Relaxed structures from a DFT study of H2S adsorbed on bare monoclinic HfO2(001)

They can include metastable forms and reference structures, such as a clean host or a free molecule. Learned potentials proposed many of the starting structures, and made any amorphous part.

A slab (H2Hf32O64S), relaxed in r2SCAN+rVV10 with the first 24 atoms held:
99
Lattice="10.179 0 0 0 10.3684 0 0 0 27" pbc="T T F"
O 4.043 3.686 5
O 9.132 3.686 5
O 4.043 8.87 5
O 9.132 8.87 5
O 1.29 1.035 5.263
O 6.38 1.035 5.263
O 1.29 6.219 5.263
O 6.38 6.219 5.263
Hf 2.806 4.949 5.895
Hf 7.896 4.949 5.895
Hf 2.806 10.133 5.895
Hf 7.896 10.133 5.895
Hf 0.106 2.399 6.099
Hf 5.196 2.399 6.099
Hf 0.106 7.583 6.099
Hf 5.196 7.583 6.099
O 1.55 3.67 6.667
O 6.64 3.67 6.667
O 1.55 8.854 6.667
O 6.64 8.854 6.667
O 3.633 1.3 6.998
O 8.723 1.3 6.998
O 3.633 6.484 6.998
O 8.723 6.484 6.998
O 3.924 3.968 7.595
O 9.014 3.965 7.594
O 3.926 9.151 7.592
O 9.014 9.152 7.595
O 0.872 1.602 7.988
O 5.964 1.599 7.986
O 0.874 6.784 7.986
O 5.964 6.784 7.983
Hf 2.461 2.817 8.472
Hf 7.551 2.817 8.475
Hf 2.464 8 8.47
Hf 7.551 8 8.472
Hf 4.744 0.238 8.817
Hf 9.833 0.24 8.819
Hf 4.743 5.426 8.818
Hf 9.836 5.42 8.816
O 1.229 4.176 9.295
O 6.317 4.179 9.291
O 1.233 9.369 9.284
O 6.314 9.358 9.295
O 3.197 1.324 9.726
O 8.281 1.318 9.731
O 3.198 6.508 9.724
O 8.288 6.504 9.722
O 3.583 3.866 10.21
O 8.673 3.854 10.211
O 8.675 9.047 10.209
O 3.593 9.051 10.204
O 5.552 1.012 10.649
O 0.463 6.188 10.646
O 5.56 6.205 10.643
O 0.458 1.006 10.655
Hf 2.039 4.949 11.122
Hf 7.135 4.955 11.114
Hf 2.042 10.134 11.112
Hf 7.135 10.14 11.117
Hf 4.317 2.377 11.464
Hf 9.402 2.363 11.484
Hf 4.336 7.57 11.466
Hf 9.412 7.557 11.462
O 5.893 3.609 11.946
O 0.837 8.754 11.924
O 0.81 3.59 11.955
O 5.925 8.781 11.967
O 2.842 1.233 12.344
O 2.866 6.417 12.338
O 7.946 6.414 12.341
O 7.932 1.215 12.36
O 3.142 3.897 12.933
O 8.234 3.895 12.915
O 3.167 9.081 12.908
O 8.259 9.072 12.937
O 0.118 1.524 13.304
O 5.213 1.541 13.278
O 0.142 6.711 13.272
O 5.24 6.73 13.285
Hf 1.572 2.793 13.837
Hf 6.661 2.819 13.828
Hf 1.616 7.967 13.804
Hf 6.685 8.003 13.858
Hf 3.948 0.26 14.032
Hf 3.981 5.433 14.032
Hf 9.068 5.418 14.025
Hf 9.036 0.224 14.085
O 0.486 9.36 14.639
O 0.395 4.161 14.681
O 5.482 4.176 14.685
O 5.451 9.357 14.671
O 2.728 1.523 14.949
O 7.832 1.601 14.935
O 2.748 6.686 14.94
O 7.827 6.657 14.941
S 8 9.242 16.419
H 9.274 8.984 16.764
H 8.003 0.137 16.886

A slab (H2Hf32O64S), relaxed in r2SCAN+rVV10 with the first 24 atoms held:
99
Lattice="10.179 0 0 0 10.3684 0 0 0 27" pbc="T T F"
O 4.043 3.686 5
O 9.132 3.686 5
O 4.043 8.87 5
O 9.132 8.87 5
O 1.29 1.035 5.263
O 6.38 1.035 5.263
O 1.29 6.219 5.263
O 6.38 6.219 5.263
Hf 2.806 4.949 5.895
Hf 7.896 4.949 5.895
Hf 2.806 10.133 5.895
Hf 7.896 10.133 5.895
Hf 0.106 2.399 6.099
Hf 5.196 2.399 6.099
Hf 0.106 7.583 6.099
Hf 5.196 7.583 6.099
O 1.55 3.67 6.667
O 6.64 3.67 6.667
O 1.55 8.854 6.667
O 6.64 8.854 6.667
O 3.633 1.3 6.998
O 8.723 1.3 6.998
O 3.633 6.484 6.998
O 8.723 6.484 6.998
O 3.925 3.965 7.594
O 9.014 3.967 7.594
O 3.925 9.152 7.596
O 9.018 9.151 7.589
O 0.873 1.602 7.988
O 5.96 1.604 7.99
O 0.875 6.785 7.983
O 5.962 6.786 7.989
Hf 2.462 2.817 8.476
Hf 7.552 2.817 8.471
Hf 2.461 8.001 8.472
Hf 7.554 8.002 8.468
Hf 4.744 0.24 8.819
Hf 9.834 0.238 8.817
Hf 4.745 5.42 8.817
Hf 9.834 5.425 8.816
O 1.23 4.181 9.289
O 6.319 4.177 9.293
O 1.232 9.368 9.288
O 6.326 9.374 9.279
O 3.189 1.315 9.733
O 8.284 1.324 9.728
O 3.197 6.504 9.726
O 8.287 6.51 9.723
O 3.584 3.851 10.212
O 8.672 3.865 10.209
O 3.59 9.047 10.211
O 8.684 9.053 10.197
O 0.47 6.202 10.638
O 0.46 1.01 10.652
O 5.544 1 10.661
O 5.545 6.178 10.652
Hf 7.125 4.942 11.122
Hf 2.048 4.958 11.113
Hf 2.051 10.148 11.114
Hf 7.135 10.135 11.11
Hf 4.311 2.36 11.49
Hf 9.406 2.377 11.467
Hf 4.324 7.557 11.464
Hf 9.415 7.563 11.454
O 0.804 3.61 11.939
O 5.944 8.736 11.908
O 0.843 8.769 11.939
O 5.903 3.579 11.955
O 7.933 1.228 12.35
O 7.946 6.413 12.334
O 2.834 1.224 12.365
O 2.845 6.427 12.351
O 3.147 3.912 12.911
O 8.232 3.892 12.932
O 3.176 9.086 12.947
O 8.276 9.076 12.904
O 0.124 1.544 13.282
O 5.201 1.525 13.315
O 0.141 6.721 13.265
O 5.226 6.712 13.277
Hf 1.572 2.828 13.827
Hf 6.665 2.783 13.837
Hf 1.591 7.993 13.807
Hf 6.716 7.966 13.795
Hf 9.049 0.255 14.036
Hf 3.986 5.415 14.035
Hf 9.067 5.429 14.03
Hf 3.935 0.235 14.121
O 5.612 9.373 14.614
O 0.397 4.191 14.683
O 5.49 4.167 14.675
O 0.408 9.35 14.654
O 7.828 1.519 14.947
O 2.756 1.648 14.928
O 7.844 6.689 14.938
O 2.748 6.682 14.96
H 3.054 8.065 16.118
S 3.148 9.375 16.557
H 4.471 9.212 16.764

A slab (H2Hf32O64S), relaxed in r2SCAN+rVV10 with the first 24 atoms held:
99
Lattice="10.179 0 0 0 10.3684 0 0 0 27" pbc="T T F"
O 4.043 3.686 5
O 9.132 3.686 5
O 4.043 8.87 5
O 9.132 8.87 5
O 1.29 1.035 5.263
O 6.38 1.035 5.263
O 1.29 6.219 5.263
O 6.38 6.219 5.263
Hf 2.806 4.949 5.895
Hf 7.896 4.949 5.895
Hf 2.806 10.133 5.895
Hf 7.896 10.133 5.895
Hf 0.106 2.399 6.099
Hf 5.196 2.399 6.099
Hf 0.106 7.583 6.099
Hf 5.196 7.583 6.099
O 1.55 3.67 6.667
O 6.64 3.67 6.667
O 1.55 8.854 6.667
O 6.64 8.854 6.667
O 3.633 1.3 6.998
O 8.723 1.3 6.998
O 3.633 6.484 6.998
O 8.723 6.484 6.998
O 3.922 3.969 7.59
O 9.02 3.964 7.588
O 3.925 9.147 7.591
O 9.015 9.156 7.592
O 0.874 1.598 7.984
O 5.962 1.598 7.985
O 0.875 6.78 7.993
O 5.962 6.788 7.987
Hf 2.464 2.811 8.469
Hf 7.561 2.805 8.466
Hf 2.461 8.005 8.478
Hf 7.555 7.997 8.467
Hf 4.752 0.227 8.816
Hf 9.826 0.247 8.821
Hf 4.74 5.426 8.814
Hf 9.838 5.412 8.821
O 1.213 4.148 9.319
O 6.335 4.193 9.264
O 1.223 9.37 9.296
O 6.322 9.35 9.299
O 3.199 1.312 9.723
O 8.272 1.304 9.714
O 3.191 6.502 9.728
O 8.29 6.502 9.726
O 3.587 3.861 10.187
O 8.7 3.855 10.196
O 3.577 9.036 10.201
O 8.677 9.043 10.2
O 5.551 0.993 10.64
O 0.471 1.039 10.656
O 0.458 6.187 10.662
O 5.546 6.186 10.656
Hf 2.048 4.944 11.129
Hf 7.132 4.934 11.083
Hf 2.045 10.144 11.107
Hf 7.145 10.151 11.113
Hf 4.328 2.38 11.442
Hf 9.475 2.429 11.512
Hf 4.301 7.536 11.487
Hf 9.407 7.567 11.456
O 5.955 3.529 11.867
O 0.794 8.793 11.935
O 5.855 8.833 11.967
O 0.853 3.644 12.078
O 2.809 1.288 12.344
O 7.99 1.253 12.33
O 7.887 6.442 12.336
O 2.828 6.383 12.357
O 3.253 3.854 12.894
O 8.255 3.915 12.862
O 3.137 9.074 12.869
O 8.223 9.095 12.9
O 5.232 1.522 13.254
O 0.178 1.575 13.349
O 0.083 6.715 13.308
O 5.183 6.746 13.308
Hf 6.734 2.758 13.769
Hf 1.559 7.996 13.824
Hf 6.634 8.008 13.813
Hf 1.806 2.669 13.876
Hf 4.067 0.133 13.99
Hf 9.085 0.248 14.028
Hf 8.878 5.527 13.994
Hf 3.962 5.367 14.121
O 5.685 4.224 14.546
O 0.363 9.335 14.684
O 5.519 9.337 14.744
O 0.095 4.108 14.779
O 2.754 1.229 14.918
O 7.835 1.479 14.931
O 2.747 6.826 14.902
O 7.756 6.767 14.965
H 0.348 4.16 15.709
S 2.848 3.926 16.047
H 2.131 5.046 16.256

A slab (H2Hf32O64S), relaxed in r2SCAN+rVV10 with the first 24 atoms held:
99
Lattice="10.179 0 0 0 10.3684 0 0 0 27" pbc="T T F"
O 4.043 3.686 5
O 9.132 3.686 5
O 4.043 8.87 5
O 9.132 8.87 5
O 1.29 1.035 5.263
O 6.38 1.035 5.263
O 1.29 6.219 5.263
O 6.38 6.219 5.263
Hf 2.806 4.949 5.895
Hf 7.896 4.949 5.895
Hf 2.806 10.133 5.895
Hf 7.896 10.133 5.895
Hf 0.106 2.399 6.099
Hf 5.196 2.399 6.099
Hf 0.106 7.583 6.099
Hf 5.196 7.583 6.099
O 1.55 3.67 6.667
O 6.64 3.67 6.667
O 1.55 8.854 6.667
O 6.64 8.854 6.667
O 3.633 1.3 6.998
O 8.723 1.3 6.998
O 3.633 6.484 6.998
O 8.723 6.484 6.998
O 3.926 3.963 7.601
O 9.021 3.97 7.565
O 9.017 9.142 7.585
O 3.924 9.16 7.598
O 0.877 1.594 7.973
O 5.963 1.593 7.989
O 0.875 6.785 7.986
O 5.963 6.775 8
Hf 2.466 2.804 8.474
Hf 7.57 2.8 8.452
Hf 2.468 7.992 8.471
Hf 7.554 7.999 8.472
Hf 9.855 0.219 8.81
Hf 4.731 0.25 8.826
Hf 4.755 5.405 8.835
Hf 9.829 5.421 8.809
O 6.299 4.125 9.322
O 1.248 4.196 9.275
O 1.234 9.332 9.311
O 6.303 9.363 9.297
O 3.181 1.298 9.709
O 8.301 1.3 9.703
O 3.197 6.492 9.735
O 8.266 6.489 9.731
O 8.7 3.853 10.112
O 3.61 3.858 10.226
O 3.586 9.028 10.211
O 8.653 9.02 10.185
O 0.507 1.013 10.599
O 5.556 1.04 10.696
O 0.441 6.192 10.659
O 5.533 6.161 10.691
Hf 7.158 4.915 11.108
Hf 2.051 4.967 11.097
Hf 7.121 10.107 11.092
Hf 2.069 10.163 11.119
Hf 9.476 2.408 11.392
Hf 4.398 2.461 11.54
Hf 4.303 7.548 11.477
Hf 9.36 7.529 11.495
O 0.915 3.539 11.878
O 5.859 8.777 11.944
O 0.675 8.918 11.977
O 5.96 3.651 12.107
O 7.962 1.25 12.287
O 2.935 1.277 12.328
O 2.713 6.514 12.347
O 7.866 6.366 12.368
O 8.432 3.822 12.711
O 3.155 3.987 12.95
O 3.083 9.136 12.895
O 8.186 9.055 12.858
O 0.178 1.538 13.218
O 0.02 6.766 13.305
O 5.117 6.71 13.383
O 5.251 1.674 13.454
Hf 7.059 2.52 13.726
Hf 1.605 2.828 13.829
Hf 1.468 8.056 13.785
Hf 9.224 0.096 13.929
Hf 6.606 8.009 13.858
Hf 3.952 0.284 14.034
Hf 8.913 5.377 14.083
Hf 3.639 5.647 14.109
O 0.411 4.22 14.579
O 5.415 9.367 14.68
O 0.415 9.354 14.797
O 7.947 1.181 14.903
O 2.646 1.44 14.921
O 7.812 6.862 14.937
O 7.397 4.117 14.999
O 2.537 6.922 15.014
H 6.745 4.424 15.647
S 4.315 4.123 15.98
H 4.165 5.103 16.892
